Relaxed structures from a DFT study of these cases:
- a 2-atom Al cluster on Al(111)
- a single Al adatom on Al(111)
- a 3-atom Al cluster on Al(111)
- a 4-atom Al cluster on Al(111)
- a 5-atom Al cluster on Al(111)
- a 6-atom Al cluster on Al(111)

They can include metastable forms and reference structures, such as a clean host or a free molecule. Learned potentials proposed many of the starting structures, and made any amorphous part.

A slab (Al69), relaxed in PBEsol with the first 32 atoms held:
69
Lattice="11.3542 0 0 5.6771 9.833 0 0 0 25.558" pbc="T T F"
Al 1.419 0.819 2.012
Al 4.258 0.819 2.012
Al 7.096 0.819 2.012
Al 9.935 0.819 2.012
Al 2.838 3.277 2.012
Al 5.677 3.277 2.012
Al 8.516 3.277 2.012
Al 11.354 3.277 2.012
Al 4.258 5.735 2.012
Al 7.096 5.735 2.012
Al 9.935 5.735 2.012
Al 12.773 5.735 2.012
Al 5.677 8.194 2.012
Al 8.516 8.194 2.012
Al 11.354 8.194 2.012
Al 14.193 8.194 2.012
Al 2.838 1.639 4.33
Al 5.677 1.639 4.33
Al 8.516 1.639 4.33
Al 11.354 1.639 4.33
Al 4.258 4.097 4.33
Al 7.096 4.097 4.33
Al 9.935 4.097 4.33
Al 12.773 4.097 4.33
Al 5.677 6.556 4.33
Al 8.516 6.556 4.33
Al 11.354 6.556 4.33
Al 14.193 6.556 4.33
Al 7.096 9.014 4.33
Al 9.935 9.014 4.33
Al 12.773 9.014 4.33
Al 15.613 9.014 4.33
Al 2.818 0.041 6.6
Al 5.698 0.041 6.6
Al 8.509 0.016 6.62
Al 11.361 0.016 6.62
Al 1.418 2.451 6.624
Al 4.258 2.476 6.601
Al 7.098 2.452 6.623
Al 9.935 2.463 6.61
Al 5.686 4.922 6.623
Al 14.184 4.921 6.622
Al 7.059 7.351 6.605
Al 9.935 7.353 6.554
Al 12.811 7.351 6.605
Al 15.612 7.393 6.595
Al 8.493 4.923 6.653
Al 11.378 4.923 6.653
Al 8.481 8.178 8.72
Al 11.386 8.176 8.72
Al 9.935 0.819 8.941
Al 4.26 0.859 8.907
Al 2.844 3.286 8.934
Al 5.673 3.287 8.934
Al 8.514 3.264 8.946
Al 11.356 3.263 8.946
Al 4.258 5.733 8.925
Al 9.935 5.68 8.924
Al 5.65 8.193 8.91
Al 14.218 8.192 8.911
Al 1.379 0.843 9.079
Al 7.138 0.843 9.078
Al 7.048 5.709 9.089
Al 12.823 5.708 9.089
Al 8.551 6.783 11.035
Al 11.322 6.782 11.035
Al 8.552 9.569 11.021
Al 11.322 9.567 11.021
Al 9.937 8.172 12.878

A slab (Al70), relaxed in r2SCAN+rVV10 with the first 32 atoms held:
70
Lattice="11.284 0 0 5.642 9.7722 0 0 0 25.4" pbc="T T F"
Al 1.41 0.814 2
Al 4.232 0.814 2
Al 7.052 0.814 2
Al 9.874 0.814 2
Al 2.821 3.257 2
Al 5.642 3.257 2
Al 8.463 3.257 2
Al 11.284 3.257 2
Al 4.232 5.7 2
Al 7.052 5.7 2
Al 9.874 5.7 2
Al 12.694 5.7 2
Al 5.642 8.143 2
Al 8.463 8.143 2
Al 11.284 8.143 2
Al 14.105 8.143 2
Al 2.821 1.629 4.303
Al 5.642 1.629 4.303
Al 8.463 1.629 4.303
Al 11.284 1.629 4.303
Al 4.232 4.072 4.303
Al 7.052 4.072 4.303
Al 9.874 4.072 4.303
Al 12.694 4.072 4.303
Al 5.642 6.515 4.303
Al 8.463 6.515 4.303
Al 11.284 6.515 4.303
Al 14.105 6.515 4.303
Al 7.052 8.958 4.303
Al 9.874 8.958 4.303
Al 12.694 8.958 4.303
Al 15.516 8.958 4.303
Al 0.012 0.019 6.608
Al 2.808 0.018 6.607
Al 5.636 0.004 6.553
Al 8.471 0.005 6.554
Al 1.41 2.443 6.618
Al 4.209 2.444 6.606
Al 7.054 2.438 6.562
Al 9.896 2.445 6.608
Al 2.811 4.867 6.606
Al 5.634 4.882 6.582
Al 8.472 4.881 6.583
Al 11.292 4.866 6.607
Al 7.052 7.34 6.583
Al 9.877 7.332 6.562
Al 12.694 7.323 6.553
Al 15.512 7.333 6.562
Al 7.051 5.7 8.8
Al 4.238 0.81 8.869
Al 7.051 0.786 8.86
Al 9.866 0.81 8.874
Al 5.658 3.207 8.875
Al 8.444 3.207 8.876
Al 4.196 5.74 8.875
Al 9.908 5.741 8.877
Al 12.694 5.709 8.869
Al 5.589 8.153 8.876
Al 8.514 8.154 8.877
Al 11.307 8.158 8.86
Al 14.079 8.158 8.86
Al 1.41 0.81 9.065
Al 2.823 3.259 9.058
Al 11.28 3.26 9.065
Al 7.049 4.083 11.065
Al 4.371 4.153 11.109
Al 9.727 4.153 11.112
Al 5.65 6.507 11.066
Al 8.45 6.508 11.066
Al 7.05 8.791 11.113

A slab (Al70), relaxed in r2SCAN+rVV10 with the first 32 atoms held:
70
Lattice="11.284 0 0 5.642 9.7722 0 0 0 25.4" pbc="T T F"
Al 1.41 0.814 2
Al 4.232 0.814 2
Al 7.052 0.814 2
Al 9.874 0.814 2
Al 2.821 3.257 2
Al 5.642 3.257 2
Al 8.463 3.257 2
Al 11.284 3.257 2
Al 4.232 5.7 2
Al 7.052 5.7 2
Al 9.874 5.7 2
Al 12.694 5.7 2
Al 5.642 8.143 2
Al 8.463 8.143 2
Al 11.284 8.143 2
Al 14.105 8.143 2
Al 2.821 1.629 4.303
Al 5.642 1.629 4.303
Al 8.463 1.629 4.303
Al 11.284 1.629 4.303
Al 4.232 4.072 4.303
Al 7.052 4.072 4.303
Al 9.874 4.072 4.303
Al 12.694 4.072 4.303
Al 5.642 6.515 4.303
Al 8.463 6.515 4.303
Al 11.284 6.515 4.303
Al 14.105 6.515 4.303
Al 7.052 8.958 4.303
Al 9.874 8.958 4.303
Al 12.694 8.958 4.303
Al 15.516 8.958 4.303
Al 9.904 2.461 6.519
Al 2.829 0.006 6.568
Al 4.233 2.436 6.599
Al 7.034 2.424 6.58
Al 12.689 2.45 6.569
Al 2.829 4.891 6.566
Al 5.661 4.898 6.61
Al 8.451 4.931 6.564
Al 11.287 4.878 6.569
Al 4.251 7.34 6.61
Al 7.034 7.319 6.621
Al 9.883 7.333 6.568
Al 12.689 7.334 6.599
Al 5.675 9.739 6.564
Al 14.079 9.766 6.58
Al 5.647 0.003 6.653
Al 9.945 0.848 8.7
Al 8.528 3.302 8.7
Al 1.431 0.815 8.853
Al 4.17 0.785 8.95
Al 2.824 3.266 8.875
Al 5.598 3.269 8.888
Al 4.245 5.709 8.882
Al 9.885 5.718 8.853
Al 12.704 5.699 8.875
Al 8.437 8.129 8.884
Al 11.228 8.105 8.95
Al 14.093 8.101 8.888
Al 7.172 0.884 9.032
Al 11.357 3.299 8.988
Al 7.065 5.676 9.098
Al 5.627 8.166 9.098
Al 9.802 2.402 10.936
Al 7.256 3.65 11.021
Al 15.252 9.345 11.021
Al 5.454 1.571 11.088
Al 12.55 8.824 11.088
Al 7.808 1.251 12.168

A slab (Al70), relaxed in r2SCAN+rVV10 with the first 32 atoms held:
70
Lattice="11.284 0 0 5.642 9.7722 0 0 0 25.4" pbc="T T F"
Al 1.41 0.814 2
Al 4.232 0.814 2
Al 7.052 0.814 2
Al 9.874 0.814 2
Al 2.821 3.257 2
Al 5.642 3.257 2
Al 8.463 3.257 2
Al 11.284 3.257 2
Al 4.232 5.7 2
Al 7.052 5.7 2
Al 9.874 5.7 2
Al 12.694 5.7 2
Al 5.642 8.143 2
Al 8.463 8.143 2
Al 11.284 8.143 2
Al 14.105 8.143 2
Al 2.821 1.629 4.303
Al 5.642 1.629 4.303
Al 8.463 1.629 4.303
Al 11.284 1.629 4.303
Al 4.232 4.072 4.303
Al 7.052 4.072 4.303
Al 9.874 4.072 4.303
Al 12.694 4.072 4.303
Al 5.642 6.515 4.303
Al 8.463 6.515 4.303
Al 11.284 6.515 4.303
Al 14.105 6.515 4.303
Al 7.052 8.958 4.303
Al 9.874 8.958 4.303
Al 12.694 8.958 4.303
Al 15.516 8.958 4.303
Al 5.612 0.017 6.517
Al 2.826 0.006 6.57
Al 4.23 2.436 6.573
Al 12.687 2.448 6.567
Al 7.064 2.488 6.563
Al 9.854 2.452 6.609
Al 2.827 4.89 6.598
Al 5.631 4.889 6.569
Al 8.481 4.877 6.617
Al 11.266 4.897 6.607
Al 7.043 7.338 6.567
Al 9.84 7.297 6.562
Al 12.72 7.324 6.579
Al 5.639 9.767 6.598
Al 14.122 9.753 6.577
Al 15.507 7.333 6.653
Al 6.987 0.856 8.697
Al 11.21 8.178 8.699
Al 1.406 0.821 8.874
Al 9.915 0.823 8.887
Al 2.811 3.255 8.877
Al 5.631 3.27 8.862
Al 11.271 3.263 8.88
Al 4.287 5.658 8.947
Al 7.08 5.684 8.883
Al 12.705 5.657 8.885
Al 5.703 8.115 8.944
Al 8.442 8.144 8.857
Al 4.158 0.853 8.983
Al 13.98 8.211 9.042
Al 8.452 3.231 9.084
Al 9.89 5.722 9.082
Al 11.357 9.729 10.933
Al 8.258 1.201 11.017
Al 11.547 6.902 11.018
Al 14.248 6.369 11.086
Al 15.71 8.897 11.087
Al 13.355 8.572 12.147

A slab (Al70), relaxed in RPBE with the first 32 atoms held:
70
Lattice="11.4993 0 0 5.7497 9.9587 0 0 0 25.8846" pbc="T T F"
Al 1.437 0.83 2.038
Al 4.313 0.83 2.038
Al 7.187 0.83 2.038
Al 10.062 0.83 2.038
Al 2.875 3.319 2.038
Al 5.75 3.319 2.038
Al 8.624 3.319 2.038
Al 11.499 3.319 2.038
Al 4.313 5.809 2.038
Al 7.187 5.809 2.038
Al 10.062 5.809 2.038
Al 12.936 5.809 2.038
Al 5.75 8.298 2.038
Al 8.625 8.298 2.038
Al 11.499 8.298 2.038
Al 14.374 8.298 2.038
Al 2.875 1.66 4.385
Al 5.75 1.66 4.385
Al 8.625 1.66 4.385
Al 11.499 1.66 4.385
Al 4.313 4.15 4.385
Al 7.187 4.15 4.385
Al 10.062 4.15 4.385
Al 12.936 4.15 4.385
Al 5.75 6.639 4.385
Al 8.625 6.639 4.385
Al 11.499 6.639 4.385
Al 14.374 6.639 4.385
Al 7.187 9.129 4.385
Al 10.062 9.129 4.385
Al 12.936 9.129 4.385
Al 15.812 9.129 4.385
Al 0.015 0.022 6.725
Al 2.86 0.022 6.724
Al 5.741 0.005 6.656
Al 8.633 0.005 6.656
Al 1.438 2.49 6.741
Al 4.286 2.492 6.724
Al 7.187 2.489 6.676
Al 10.088 2.492 6.725
Al 2.864 4.956 6.724
Al 5.74 4.974 6.705
Al 8.634 4.974 6.704
Al 11.51 4.956 6.724
Al 7.187 7.481 6.704
Al 10.063 7.47 6.676
Al 12.937 7.459 6.656
Al 15.811 7.47 6.676
Al 7.188 5.81 8.949
Al 4.316 0.828 9.017
Al 7.187 0.8 8.999
Al 10.059 0.828 9.017
Al 5.769 3.262 9.04
Al 8.606 3.262 9.04
Al 12.937 5.813 9.017
Al 4.272 5.855 9.04
Al 10.102 5.855 9.04
Al 5.691 8.312 9.04
Al 8.684 8.312 9.04
Al 11.526 8.314 8.999
Al 14.348 8.314 8.999
Al 1.437 0.827 9.255
Al 2.878 3.321 9.256
Al 11.497 3.321 9.255
Al 4.465 4.238 11.321
Al 7.188 4.171 11.256
Al 9.911 4.237 11.32
Al 5.768 6.629 11.256
Al 8.607 6.629 11.256
Al 7.187 8.954 11.32

A slab (Al70), relaxed in PBEsol with the first 32 atoms held:
70
Lattice="11.3542 0 0 5.6771 9.833 0 0 0 25.558" pbc="T T F"
Al 1.419 0.819 2.012
Al 4.258 0.819 2.012
Al 7.096 0.819 2.012
Al 9.935 0.819 2.012
Al 2.838 3.277 2.012
Al 5.677 3.277 2.012
Al 8.516 3.277 2.012
Al 11.354 3.277 2.012
Al 4.258 5.735 2.012
Al 7.096 5.735 2.012
Al 9.935 5.735 2.012
Al 12.773 5.735 2.012
Al 5.677 8.194 2.012
Al 8.516 8.194 2.012
Al 11.354 8.194 2.012
Al 14.193 8.194 2.012
Al 2.838 1.639 4.33
Al 5.677 1.639 4.33
Al 8.516 1.639 4.33
Al 11.354 1.639 4.33
Al 4.258 4.097 4.33
Al 7.096 4.097 4.33
Al 9.935 4.097 4.33
Al 12.773 4.097 4.33
Al 5.677 6.556 4.33
Al 8.516 6.556 4.33
Al 11.354 6.556 4.33
Al 14.193 6.556 4.33
Al 7.096 9.014 4.33
Al 9.935 9.014 4.33
Al 12.773 9.014 4.33
Al 15.613 9.014 4.33
Al 0.013 0.019 6.636
Al 2.825 0.018 6.635
Al 5.671 0.004 6.581
Al 8.523 0.005 6.582
Al 1.419 2.458 6.646
Al 4.236 2.459 6.634
Al 7.098 2.454 6.59
Al 9.958 2.46 6.636
Al 2.828 4.897 6.634
Al 5.669 4.912 6.611
Al 8.524 4.911 6.611
Al 11.363 4.897 6.635
Al 7.096 7.385 6.612
Al 9.938 7.377 6.59
Al 12.773 7.368 6.581
Al 15.608 7.379 6.59
Al 7.095 5.735 8.837
Al 4.265 0.815 8.907
Al 7.095 0.791 8.898
Al 9.927 0.815 8.912
Al 5.693 3.227 8.913
Al 8.497 3.227 8.914
Al 12.773 5.745 8.907
Al 4.222 5.776 8.913
Al 9.969 5.777 8.915
Al 5.624 8.204 8.914
Al 8.567 8.204 8.915
Al 11.378 8.208 8.897
Al 14.167 8.208 8.898
Al 1.419 0.815 9.104
Al 2.841 3.28 9.097
Al 11.35 3.28 9.104
Al 7.093 4.109 11.117
Al 5.685 6.547 11.117
Al 8.502 6.548 11.117
Al 4.398 4.179 11.16
Al 9.787 4.179 11.164
Al 7.093 8.845 11.164

A slab (Al70), relaxed in RPBE with the first 32 atoms held:
70
Lattice="11.4993 0 0 5.7497 9.9587 0 0 0 25.8846" pbc="T T F"
Al 1.437 0.83 2.038
Al 4.313 0.83 2.038
Al 7.187 0.83 2.038
Al 10.062 0.83 2.038
Al 2.875 3.319 2.038
Al 5.75 3.319 2.038
Al 8.624 3.319 2.038
Al 11.499 3.319 2.038
Al 4.313 5.809 2.038
Al 7.187 5.809 2.038
Al 10.062 5.809 2.038
Al 12.936 5.809 2.038
Al 5.75 8.298 2.038
Al 8.625 8.298 2.038
Al 11.499 8.298 2.038
Al 14.374 8.298 2.038
Al 2.875 1.66 4.385
Al 5.75 1.66 4.385
Al 8.625 1.66 4.385
Al 11.499 1.66 4.385
Al 4.313 4.15 4.385
Al 7.187 4.15 4.385
Al 10.062 4.15 4.385
Al 12.936 4.15 4.385
Al 5.75 6.639 4.385
Al 8.625 6.639 4.385
Al 11.499 6.639 4.385
Al 14.374 6.639 4.385
Al 7.187 9.129 4.385
Al 10.062 9.129 4.385
Al 12.936 9.129 4.385
Al 15.812 9.129 4.385
Al 10.099 2.511 6.626
Al 2.882 0.008 6.676
Al 4.316 2.48 6.711
Al 7.164 2.469 6.689
Al 12.931 2.499 6.678
Al 2.886 4.986 6.669
Al 5.771 4.995 6.722
Al 8.611 5.034 6.671
Al 11.505 4.97 6.678
Al 4.336 7.48 6.722
Al 7.163 7.455 6.735
Al 10.073 7.472 6.676
Al 12.93 7.477 6.711
Al 5.789 9.92 6.671
Al 14.345 9.95 6.689
Al 5.754 0.003 6.773
Al 10.139 0.862 8.83
Al 8.691 3.371 8.83
Al 1.457 0.833 8.998
Al 2.876 3.331 9.015
Al 5.701 3.337 9.039
Al 4.33 5.82 9.02
Al 10.074 5.825 8.998
Al 12.947 5.805 9.015
Al 14.365 8.248 9.039
Al 8.59 8.279 9.028
Al 4.239 0.794 9.117
Al 11.432 8.254 9.117
Al 7.324 0.909 9.167
Al 11.582 3.367 9.158
Al 7.2 5.789 9.284
Al 5.739 8.321 9.284
Al 9.964 2.433 11.093
Al 7.403 3.721 11.199
Al 15.549 9.53 11.199
Al 5.594 1.596 11.252
Al 12.804 9.027 11.252
Al 7.964 1.279 12.428

A slab (Al70), relaxed in PBEsol with the first 32 atoms held:
70
Lattice="11.3542 0 0 5.6771 9.833 0 0 0 25.558" pbc="T T F"
Al 1.419 0.819 2.012
Al 4.258 0.819 2.012
Al 7.096 0.819 2.012
Al 9.935 0.819 2.012
Al 2.838 3.277 2.012
Al 5.677 3.277 2.012
Al 8.516 3.277 2.012
Al 11.354 3.277 2.012
Al 4.258 5.735 2.012
Al 7.096 5.735 2.012
Al 9.935 5.735 2.012
Al 12.773 5.735 2.012
Al 5.677 8.194 2.012
Al 8.516 8.194 2.012
Al 11.354 8.194 2.012
Al 14.193 8.194 2.012
Al 2.838 1.639 4.33
Al 5.677 1.639 4.33
Al 8.516 1.639 4.33
Al 11.354 1.639 4.33
Al 4.258 4.097 4.33
Al 7.096 4.097 4.33
Al 9.935 4.097 4.33
Al 12.773 4.097 4.33
Al 5.677 6.556 4.33
Al 8.516 6.556 4.33
Al 11.354 6.556 4.33
Al 14.193 6.556 4.33
Al 7.096 9.014 4.33
Al 9.935 9.014 4.33
Al 12.773 9.014 4.33
Al 15.613 9.014 4.33
Al 9.968 2.478 6.545
Al 2.844 0.007 6.6
Al 7.076 2.438 6.609
Al 4.26 2.451 6.63
Al 12.77 2.465 6.603
Al 2.848 4.922 6.6
Al 5.695 4.931 6.643
Al 11.359 4.911 6.603
Al 8.503 4.966 6.595
Al 4.279 7.383 6.643
Al 9.944 7.376 6.6
Al 12.768 7.38 6.63
Al 5.714 9.798 6.595
Al 14.165 9.826 6.609
Al 5.685 0.004 6.683
Al 7.076 7.363 6.653
Al 10.005 0.855 8.728
Al 8.581 3.321 8.728
Al 1.435 0.822 8.909
Al 2.846 3.286 8.924
Al 5.635 3.293 8.925
Al 4.275 5.746 8.928
Al 9.945 5.748 8.909
Al 12.784 5.739 8.924
Al 8.486 8.177 8.925
Al 14.185 8.151 8.925
Al 4.192 0.784 8.987
Al 11.437 3.325 9.026
Al 11.29 8.155 8.987
Al 7.221 0.891 9.068
Al 7.109 5.715 9.146
Al 5.665 8.216 9.146
Al 9.863 2.417 10.963
Al 5.496 1.585 11.114
Al 7.31 3.681 11.057
Al 12.636 8.884 11.114
Al 15.358 9.407 11.057
Al 7.858 1.26 12.196
